Relaxed structures from a DFT study of an ordered alloy with B on 1 of 16 Ge sites in Ge (Fd-3m); neutral Ge15B cell of symmetry F-43m, in tension along [111]

They can include metastable forms, forms that only their symmetry keeps from distorting, and reference structures, such as a clean host or a free molecule. Many lattices were held, and may come from another functional.

The crystal with its guest (Ge15B), relaxed in r2SCAN with the lattice free:
{"group": "F-43m", "cell": {"a": 11.136}, "sites": [["B", "4a", 0, 0, 0], ["Ge", "4b", 0, 0, 0.5], ["Ge", "16e", 0.1128, 0.1128, 0.1128], ["Ge", "16e", 0.1263, 0.1263, 0.6263], ["Ge", "24g", 0.0039, 0.25, 0.25]]}

The crystal with its guest (Ge15B), relaxed in r2SCAN with its tensile strain held at 1% and its other strains free:
{"group": "R3m", "cell": {"a": 7.861, "c": 19.48}, "sites": [["B", "3a", 0, 0, 0.9999], ["Ge", "3a", 0, 0, 0.3742], ["Ge", "3a", 0, 0, 0.4997], ["Ge", "3a", 0, 0, 0.8874], ["Ge", "9b", 0.0035, 0.5017, 0.8758], ["Ge", "9b", 0.0052, 0.5026, 0.4984], ["Ge", "9b", 0.1692, 0.3384, 0.3343], ["Ge", "9b", 0.1829, 0.3657, 0.7045]]}

The crystal with its guest (Ge15B), relaxed in r2SCAN with its tensile strain held at 2.5% and its other strains free:
{"group": "R3m", "cell": {"a": 7.842, "c": 19.769}, "sites": [["B", "3a", 0, 0, 0.9999], ["Ge", "3a", 0, 0, 0.112], ["Ge", "3a", 0, 0, 0.5006], ["Ge", "3a", 0, 0, 0.6252], ["Ge", "9b", 0.0046, 0.5023, 0.9997], ["Ge", "9b", 0.0319, 0.516, 0.6286], ["Ge", "9b", 0.1685, 0.337, 0.4572], ["Ge", "9b", 0.1694, 0.3388, 0.8353]]}

The crystal with its guest (Ge15B), relaxed in r2SCAN with its tensile strain held at 5% and its other strains free:
{"group": "R3m", "cell": {"a": 7.812, "c": 20.252}, "sites": [["B", "3a", 0, 0, 0.9997], ["Ge", "3a", 0, 0, 0.1116], ["Ge", "3a", 0, 0, 0.5012], ["Ge", "3a", 0, 0, 0.6244], ["Ge", "9b", 0.004, 0.502, 0.0004], ["Ge", "9b", 0.0315, 0.5158, 0.6283], ["Ge", "9b", 0.1686, 0.3372, 0.4564], ["Ge", "9b", 0.1695, 0.339, 0.8358]]}

The crystal with its guest (Ge15B), relaxed in r2SCAN with its tensile strain held at 7.5% and its other strains free:
{"group": "R3m", "cell": {"a": 7.792, "c": 20.734}, "sites": [["B", "3a", 0, 0, 0.9987], ["Ge", "3a", 0, 0, 0.1108], ["Ge", "3a", 0, 0, 0.5015], ["Ge", "3a", 0, 0, 0.6238], ["Ge", "9b", 0.0035, 0.5018, 0.0012], ["Ge", "9b", 0.0308, 0.5154, 0.6281], ["Ge", "9b", 0.1688, 0.3376, 0.4562], ["Ge", "9b", 0.1698, 0.3396, 0.8362]]}

The crystal with its guest (Ge15B), relaxed in r2SCAN with its tensile strain held at 10% and its other strains free:
{"group": "R3m", "cell": {"a": 7.771, "c": 21.216}, "sites": [["B", "3a", 0, 0, 0.9977], ["Ge", "3a", 0, 0, 0.1108], ["Ge", "3a", 0, 0, 0.502], ["Ge", "3a", 0, 0, 0.6236], ["Ge", "9b", 0.0033, 0.5017, 0.0018], ["Ge", "9b", 0.0303, 0.5152, 0.6281], ["Ge", "9b", 0.1688, 0.3375, 0.4558], ["Ge", "9b", 0.1699, 0.3398, 0.8363]]}

The crystal with its guest (Ge15B), relaxed in r2SCAN with its tensile strain held at 12.5% and its other strains free:
{"group": "R3m", "cell": {"a": 7.753, "c": 21.698}, "sites": [["B", "3a", 0, 0, 0.0037], ["Ge", "3a", 0, 0, 0.3766], ["Ge", "3a", 0, 0, 0.4978], ["Ge", "3a", 0, 0, 0.8889], ["Ge", "9b", 0.0041, 0.5021, 0.8777], ["Ge", "9b", 0.0067, 0.5034, 0.497], ["Ge", "9b", 0.1682, 0.3363, 0.3312], ["Ge", "9b", 0.1817, 0.3633, 0.7052]]}

The crystal with its guest (Ge15B), relaxed in r2SCAN with its tensile strain held at 15% and its other strains free:
{"group": "R3m", "cell": {"a": 7.752, "c": 22.18}, "sites": [["B", "3a", 0, 0, 0.007], ["Ge", "3a", 0, 0, 0.3768], ["Ge", "3a", 0, 0, 0.4984], ["Ge", "3a", 0, 0, 0.8875], ["Ge", "9b", 0.0049, 0.5025, 0.8776], ["Ge", "9b", 0.0073, 0.5037, 0.497], ["Ge", "9b", 0.1676, 0.3352, 0.3309], ["Ge", "9b", 0.1811, 0.3623, 0.7046]]}

The crystal with its guest (Ge15B), relaxed in r2SCAN with its tensile strain held at 17.5% and its other strains free:
{"group": "R3m", "cell": {"a": 7.747, "c": 22.663}, "sites": [["B", "3a", 0, 0, 0.0203], ["Ge", "3a", 0, 0, 0.3772], ["Ge", "3a", 0, 0, 0.498], ["Ge", "3a", 0, 0, 0.8798], ["Ge", "9b", 0.0058, 0.5029, 0.8763], ["Ge", "9b", 0.0066, 0.5033, 0.4949], ["Ge", "9b", 0.1667, 0.3333, 0.331], ["Ge", "9b", 0.1795, 0.3589, 0.7061]]}

The crystal with its guest (Ge15B), relaxed in r2SCAN with its tensile strain held at 16.25% and its other strains free:
{"group": "R3m", "cell": {"a": 7.754, "c": 22.421}, "sites": [["B", "3a", 0, 0, 0.0157], ["Ge", "3a", 0, 0, 0.377], ["Ge", "3a", 0, 0, 0.4976], ["Ge", "3a", 0, 0, 0.883], ["Ge", "9b", 0.0055, 0.5027, 0.8766], ["Ge", "9b", 0.007, 0.5035, 0.4954], ["Ge", "9b", 0.1674, 0.3348, 0.3308], ["Ge", "9b", 0.18, 0.36, 0.7061]]}

The crystal with its guest (Ge15B), relaxed in r2SCAN with its tensile strain held at 15.62% and its other strains free:
{"group": "R3m", "cell": {"a": 7.745, "c": 22.3}, "sites": [["B", "3a", 0, 0, 0.0125], ["Ge", "3a", 0, 0, 0.3768], ["Ge", "3a", 0, 0, 0.4976], ["Ge", "3a", 0, 0, 0.8847], ["Ge", "9b", 0.0052, 0.5026, 0.877], ["Ge", "9b", 0.0072, 0.5036, 0.4959], ["Ge", "9b", 0.1675, 0.335, 0.3308], ["Ge", "9b", 0.1805, 0.3609, 0.7058]]}

The crystal with its guest (Ge15B), relaxed in r2SCAN with its tensile strain held at 14.4% and its other strains free:
{"group": "R3m", "cell": {"a": 7.752, "c": 22.065}, "sites": [["B", "3a", 0, 0, 0.9919], ["Ge", "3a", 0, 0, 0.113], ["Ge", "3a", 0, 0, 0.5023], ["Ge", "3a", 0, 0, 0.6233], ["Ge", "9b", 0.0022, 0.5011, 0.0024], ["Ge", "9b", 0.0286, 0.5143, 0.628], ["Ge", "9b", 0.1691, 0.3383, 0.4559], ["Ge", "9b", 0.1703, 0.3405, 0.8369]]}

The crystal with its guest (Ge15B), relaxed in PBEsol with the lattice free:
{"group": "F-43m", "cell": {"a": 11.115}, "sites": [["B", "4a", 0, 0, 0], ["Ge", "4b", 0, 0, 0.5], ["Ge", "16e", 0.1123, 0.1123, 0.8877], ["Ge", "16e", 0.1265, 0.1265, 0.3735], ["Ge", "24g", 0.0045, 0.25, 0.75]]}

The crystal with its guest (Ge15B), relaxed in PBEsol with its tensile strain held at 1% and its other strains free:
{"group": "R3m", "cell": {"a": 7.844, "c": 19.444}, "sites": [["B", "3a", 0, 0, 0], ["Ge", "3a", 0, 0, 0.1119], ["Ge", "3a", 0, 0, 0.5002], ["Ge", "3a", 0, 0, 0.6258], ["Ge", "9b", 0.0057, 0.5028, 0.999], ["Ge", "9b", 0.0338, 0.5169, 0.629], ["Ge", "9b", 0.1687, 0.3375, 0.4575], ["Ge", "9b", 0.1697, 0.3395, 0.8352]]}

The crystal with its guest (Ge15B), relaxed in PBEsol with its tensile strain held at 2.5% and its other strains free:
{"group": "R3m", "cell": {"a": 7.824, "c": 19.733}, "sites": [["B", "3a", 0, 0, 0.0001], ["Ge", "3a", 0, 0, 0.3747], ["Ge", "3a", 0, 0, 0.4993], ["Ge", "3a", 0, 0, 0.8887], ["Ge", "9b", 0.0042, 0.5021, 0.8763], ["Ge", "9b", 0.0064, 0.5032, 0.4978], ["Ge", "9b", 0.1694, 0.3387, 0.3338], ["Ge", "9b", 0.1834, 0.3667, 0.7046]]}

The crystal with its guest (Ge15B), relaxed in PBEsol with its tensile strain held at 5% and its other strains free:
{"group": "R3m", "cell": {"a": 7.792, "c": 20.215}, "sites": [["B", "3a", 0, 0, 0.0004], ["Ge", "3a", 0, 0, 0.3756], ["Ge", "3a", 0, 0, 0.4988], ["Ge", "3a", 0, 0, 0.8896], ["Ge", "9b", 0.0045, 0.5022, 0.8769], ["Ge", "9b", 0.0068, 0.5034, 0.4972], ["Ge", "9b", 0.1691, 0.3382, 0.3329], ["Ge", "9b", 0.1831, 0.3661, 0.7049]]}

The crystal with its guest (Ge15B), relaxed in PBEsol with its tensile strain held at 7.5% and its other strains free:
{"group": "R3m", "cell": {"a": 7.763, "c": 20.696}, "sites": [["B", "3a", 0, 0, 0.9991], ["Ge", "3a", 0, 0, 0.1098], ["Ge", "3a", 0, 0, 0.5018], ["Ge", "3a", 0, 0, 0.6238], ["Ge", "9b", 0.0043, 0.5021, 0.0012], ["Ge", "9b", 0.0323, 0.5161, 0.6282], ["Ge", "9b", 0.1691, 0.3382, 0.4559], ["Ge", "9b", 0.1703, 0.3407, 0.8365]]}

The crystal with its guest (Ge15B), relaxed in PBEsol with its tensile strain held at 10% and its other strains free:
{"group": "R3m", "cell": {"a": 7.74, "c": 21.177}, "sites": [["B", "3a", 0, 0, 0.9985], ["Ge", "3a", 0, 0, 0.1095], ["Ge", "3a", 0, 0, 0.5018], ["Ge", "3a", 0, 0, 0.6231], ["Ge", "9b", 0.0039, 0.5019, 0.0018], ["Ge", "9b", 0.0319, 0.5159, 0.6282], ["Ge", "9b", 0.1692, 0.3384, 0.4556], ["Ge", "9b", 0.1705, 0.3409, 0.8367]]}

The crystal with its guest (Ge15B), relaxed in PBEsol with its tensile strain held at 12.5% and its other strains free:
{"group": "R3m", "cell": {"a": 7.724, "c": 21.658}, "sites": [["B", "3a", 0, 0, 0.0029], ["Ge", "3a", 0, 0, 0.3773], ["Ge", "3a", 0, 0, 0.498], ["Ge", "3a", 0, 0, 0.8906], ["Ge", "9b", 0.0055, 0.5028, 0.878], ["Ge", "9b", 0.0083, 0.5042, 0.4965], ["Ge", "9b", 0.1682, 0.3364, 0.331], ["Ge", "9b", 0.1823, 0.3646, 0.7049]]}

The crystal with its guest (Ge15B), relaxed in PBEsol with its tensile strain held at 15% and its other strains free:
{"group": "R3m", "cell": {"a": 7.708, "c": 22.14}, "sites": [["B", "3a", 0, 0, 0.995], ["Ge", "3a", 0, 0, 0.1097], ["Ge", "3a", 0, 0, 0.502], ["Ge", "3a", 0, 0, 0.6225], ["Ge", "9b", 0.0023, 0.5012, 0.0027], ["Ge", "9b", 0.0305, 0.5153, 0.6288], ["Ge", "9b", 0.1696, 0.3392, 0.4552], ["Ge", "9b", 0.1712, 0.3424, 0.8368]]}

The crystal with its guest (Ge15B), relaxed in PBEsol with its tensile strain held at 17.5% and its other strains free:
{"group": "R3m", "cell": {"a": 7.688, "c": 22.621}, "sites": [["B", "3a", 0, 0, 0.9845], ["Ge", "3a", 0, 0, 0.1155], ["Ge", "3a", 0, 0, 0.5022], ["Ge", "3a", 0, 0, 0.6218], ["Ge", "9b", 0.0003, 0.5002, 0.003], ["Ge", "9b", 0.0273, 0.5136, 0.6277], ["Ge", "9b", 0.1703, 0.3407, 0.456], ["Ge", "9b", 0.1712, 0.3424, 0.8386]]}

The crystal with its guest (Ge15B), relaxed in PBEsol with its tensile strain held at 20% and its other strains free:
{"group": "R3m", "cell": {"a": 7.671, "c": 23.102}, "sites": [["B", "3a", 0, 0, 0.975], ["Ge", "3a", 0, 0, 0.1213], ["Ge", "3a", 0, 0, 0.5026], ["Ge", "3a", 0, 0, 0.6208], ["Ge", "9b", 0.0249, 0.5124, 0.6266], ["Ge", "9b", 0.1676, 0.3351, 0.3358], ["Ge", "9b", 0.1708, 0.3417, 0.4572], ["Ge", "9b", 0.1709, 0.3418, 0.8406]]}

The crystal with its guest (Ge15B), relaxed in PBEsol with its tensile strain held at 16.1% and its other strains free:
{"group": "R3m", "cell": {"a": 7.715, "c": 22.352}, "sites": [["B", "3a", 0, 0, 0.9919], ["Ge", "3a", 0, 0, 0.1115], ["Ge", "3a", 0, 0, 0.502], ["Ge", "3a", 0, 0, 0.6223], ["Ge", "9b", 0.0017, 0.5009, 0.0028], ["Ge", "9b", 0.0297, 0.5148, 0.6286], ["Ge", "9b", 0.1698, 0.3397, 0.4554], ["Ge", "9b", 0.1711, 0.3422, 0.8372]]}

The crystal with its guest (Ge15B), relaxed in PBEsol with its tensile strain held at 15.55% and its other strains free:
{"group": "R3m", "cell": {"a": 7.713, "c": 22.246}, "sites": [["B", "3a", 0, 0, 0.9937], ["Ge", "3a", 0, 0, 0.1104], ["Ge", "3a", 0, 0, 0.502], ["Ge", "3a", 0, 0, 0.6224], ["Ge", "9b", 0.002, 0.501, 0.0028], ["Ge", "9b", 0.0301, 0.5151, 0.6287], ["Ge", "9b", 0.1697, 0.3395, 0.4553], ["Ge", "9b", 0.1712, 0.3423, 0.837]]}

The crystal with its guest (Ge15B), relaxed in RPBE with the lattice free:
{"group": "F-43m", "cell": {"a": 11.375}, "sites": [["B", "4a", 0, 0, 0], ["Ge", "4b", 0, 0, 0.5], ["Ge", "16e", 0.1122, 0.1122, 0.8878], ["Ge", "16e", 0.1264, 0.1264, 0.3736], ["Ge", "24g", 0.0039, 0.25, 0.75]]}

The crystal with its guest (Ge15B), relaxed in RPBE with its tensile strain held at 1% and its other strains free:
{"group": "R3m", "cell": {"a": 8.035, "c": 19.899}, "sites": [["B", "3a", 0, 0, 0], ["Ge", "3a", 0, 0, 0.1119], ["Ge", "3a", 0, 0, 0.5002], ["Ge", "3a", 0, 0, 0.6259], ["Ge", "9b", 0.005, 0.5025, 0.9991], ["Ge", "9b", 0.0339, 0.5169, 0.6291], ["Ge", "9b", 0.1686, 0.3372, 0.4576], ["Ge", "9b", 0.1693, 0.3387, 0.8349]]}

The crystal with its guest (Ge15B), relaxed in RPBE with its tensile strain held at 2.5% and its other strains free:
{"group": "R3m", "cell": {"a": 8.014, "c": 20.195}, "sites": [["B", "3a", 0, 0, 0.9997], ["Ge", "3a", 0, 0, 0.1113], ["Ge", "3a", 0, 0, 0.5007], ["Ge", "3a", 0, 0, 0.6254], ["Ge", "9b", 0.0047, 0.5023, 0.9997], ["Ge", "9b", 0.0335, 0.5167, 0.6289], ["Ge", "9b", 0.1686, 0.3372, 0.4572], ["Ge", "9b", 0.1694, 0.3389, 0.8353]]}

The crystal with its guest (Ge15B), relaxed in RPBE with its tensile strain held at 5% and its other strains free:
{"group": "R3m", "cell": {"a": 7.992, "c": 20.688}, "sites": [["B", "3a", 0, 0, 0.0006], ["Ge", "3a", 0, 0, 0.3756], ["Ge", "3a", 0, 0, 0.499], ["Ge", "3a", 0, 0, 0.8892], ["Ge", "9b", 0.0044, 0.5022, 0.8768], ["Ge", "9b", 0.0058, 0.5029, 0.4975], ["Ge", "9b", 0.1687, 0.3375, 0.3329], ["Ge", "9b", 0.1832, 0.3664, 0.7047]]}

The crystal with its guest (Ge15B), relaxed in RPBE with its tensile strain held at 7.5% and its other strains free:
{"group": "R3m", "cell": {"a": 7.968, "c": 21.18}, "sites": [["B", "3a", 0, 0, 0.9988], ["Ge", "3a", 0, 0, 0.1104], ["Ge", "3a", 0, 0, 0.5012], ["Ge", "3a", 0, 0, 0.6237], ["Ge", "9b", 0.0036, 0.5018, 0.0011], ["Ge", "9b", 0.0327, 0.5163, 0.6286], ["Ge", "9b", 0.1691, 0.3382, 0.4561], ["Ge", "9b", 0.1698, 0.3395, 0.8362]]}

The crystal with its guest (Ge15B), relaxed in RPBE with its tensile strain held at 10% and its other strains free:
{"group": "R3m", "cell": {"a": 7.964, "c": 21.673}, "sites": [["B", "3a", 0, 0, 0.9979], ["Ge", "3a", 0, 0, 0.1102], ["Ge", "3a", 0, 0, 0.5014], ["Ge", "3a", 0, 0, 0.6233], ["Ge", "9b", 0.003, 0.5015, 0.0015], ["Ge", "9b", 0.0323, 0.5162, 0.6287], ["Ge", "9b", 0.1693, 0.3385, 0.4558], ["Ge", "9b", 0.1699, 0.3398, 0.8363]]}

The crystal with its guest (Ge15B), relaxed in RPBE with its tensile strain held at 12.5% and its other strains free:
{"group": "R3m", "cell": {"a": 7.936, "c": 22.165}, "sites": [["B", "3a", 0, 0, 0.9958], ["Ge", "3a", 0, 0, 0.1103], ["Ge", "3a", 0, 0, 0.5016], ["Ge", "3a", 0, 0, 0.6233], ["Ge", "9b", 0.0025, 0.5012, 0.0021], ["Ge", "9b", 0.0317, 0.5159, 0.629], ["Ge", "9b", 0.1693, 0.3386, 0.4557], ["Ge", "9b", 0.1703, 0.3406, 0.8363]]}

The crystal with its guest (Ge15B), relaxed in RPBE with its tensile strain held at 15% and its other strains free:
{"group": "R3m", "cell": {"a": 7.921, "c": 22.658}, "sites": [["B", "3a", 0, 0, 0.0067], ["Ge", "3a", 0, 0, 0.3775], ["Ge", "3a", 0, 0, 0.4986], ["Ge", "3a", 0, 0, 0.8886], ["Ge", "9b", 0.0063, 0.5032, 0.8779], ["Ge", "9b", 0.0078, 0.5039, 0.4966], ["Ge", "9b", 0.1674, 0.3348, 0.3309], ["Ge", "9b", 0.1822, 0.3643, 0.7041]]}

The crystal with its guest (Ge15B), relaxed in RPBE with its tensile strain held at 17.5% and its other strains free:
{"group": "R3m", "cell": {"a": 7.914, "c": 23.15}, "sites": [["B", "3a", 0, 0, 0.0223], ["Ge", "3a", 0, 0, 0.3776], ["Ge", "3a", 0, 0, 0.4978], ["Ge", "3a", 0, 0, 0.8784], ["Ge", "9b", 0.0006, 0.5003, 0.998], ["Ge", "9b", 0.0063, 0.5031, 0.4943], ["Ge", "9b", 0.0065, 0.5032, 0.876], ["Ge", "9b", 0.1807, 0.3614, 0.7063]]}

The crystal with its guest (Ge15B), relaxed in RPBE with its tensile strain held at 16.25% and its other strains free:
{"group": "R3m", "cell": {"a": 7.913, "c": 22.904}, "sites": [["B", "3a", 0, 0, 0.9834], ["Ge", "3a", 0, 0, 0.1171], ["Ge", "3a", 0, 0, 0.5018], ["Ge", "3a", 0, 0, 0.6228], ["Ge", "9b", 0.0002, 0.5001, 0.0024], ["Ge", "9b", 0.0287, 0.5143, 0.628], ["Ge", "9b", 0.1699, 0.3399, 0.4567], ["Ge", "9b", 0.1705, 0.341, 0.8379]]}

The crystal with its guest (Ge15B), relaxed in RPBE with its tensile strain held at 15.62% and its other strains free:
{"group": "R3m", "cell": {"a": 7.926, "c": 22.78}, "sites": [["B", "3a", 0, 0, 0.0155], ["Ge", "3a", 0, 0, 0.3773], ["Ge", "3a", 0, 0, 0.4981], ["Ge", "3a", 0, 0, 0.8833], ["Ge", "9b", 0.0065, 0.5032, 0.8768], ["Ge", "9b", 0.0074, 0.5037, 0.4954], ["Ge", "9b", 0.1669, 0.3339, 0.331], ["Ge", "9b", 0.1812, 0.3625, 0.7055]]}

The crystal with its guest (Ge15B), relaxed in RPBE with its tensile strain held at 15.31% and its other strains free:
{"group": "R3m", "cell": {"a": 7.935, "c": 22.719}, "sites": [["B", "3a", 0, 0, 0.9871], ["Ge", "3a", 0, 0, 0.1151], ["Ge", "3a", 0, 0, 0.5017], ["Ge", "3a", 0, 0, 0.6231], ["Ge", "9b", 0.0009, 0.5005, 0.0023], ["Ge", "9b", 0.0298, 0.5149, 0.6284], ["Ge", "9b", 0.1697, 0.3393, 0.4564], ["Ge", "9b", 0.1704, 0.3407, 0.8372]]}

The crystal with its guest (Ge15B), relaxed in RPBE with its tensile strain held at 15% and its other strains free:
{"group": "R3m", "cell": {"a": 7.925, "c": 22.658}, "sites": [["B", "3a", 0, 0, 0.9891], ["Ge", "3a", 0, 0, 0.1139], ["Ge", "3a", 0, 0, 0.5018], ["Ge", "3a", 0, 0, 0.6228], ["Ge", "9b", 0.0013, 0.5006, 0.0024], ["Ge", "9b", 0.0302, 0.5151, 0.6284], ["Ge", "9b", 0.1698, 0.3395, 0.4561], ["Ge", "9b", 0.1704, 0.3409, 0.8372]]}

The crystal with its guest (Ge15B), relaxed in RPBE with its tensile strain held at 13.75% and its other strains free:
{"group": "R3m", "cell": {"a": 7.928, "c": 22.412}, "sites": [["B", "3a", 0, 0, 0.9928], ["Ge", "3a", 0, 0, 0.1118], ["Ge", "3a", 0, 0, 0.5017], ["Ge", "3a", 0, 0, 0.6231], ["Ge", "9b", 0.0018, 0.5009, 0.0023], ["Ge", "9b", 0.031, 0.5155, 0.6288], ["Ge", "9b", 0.1695, 0.339, 0.4558], ["Ge", "9b", 0.1704, 0.3408, 0.8367]]}

The crystal with its guest (Ge15B), relaxed in RPBE with its tensile strain held at 14.48% and its other strains free:
{"group": "R3m", "cell": {"a": 7.931, "c": 22.555}, "sites": [["B", "3a", 0, 0, 0.0093], ["Ge", "3a", 0, 0, 0.3769], ["Ge", "3a", 0, 0, 0.4982], ["Ge", "3a", 0, 0, 0.8871], ["Ge", "9b", 0.0058, 0.5029, 0.8774], ["Ge", "9b", 0.0075, 0.5037, 0.4964], ["Ge", "9b", 0.1675, 0.335, 0.331], ["Ge", "9b", 0.1819, 0.3639, 0.7048]]}
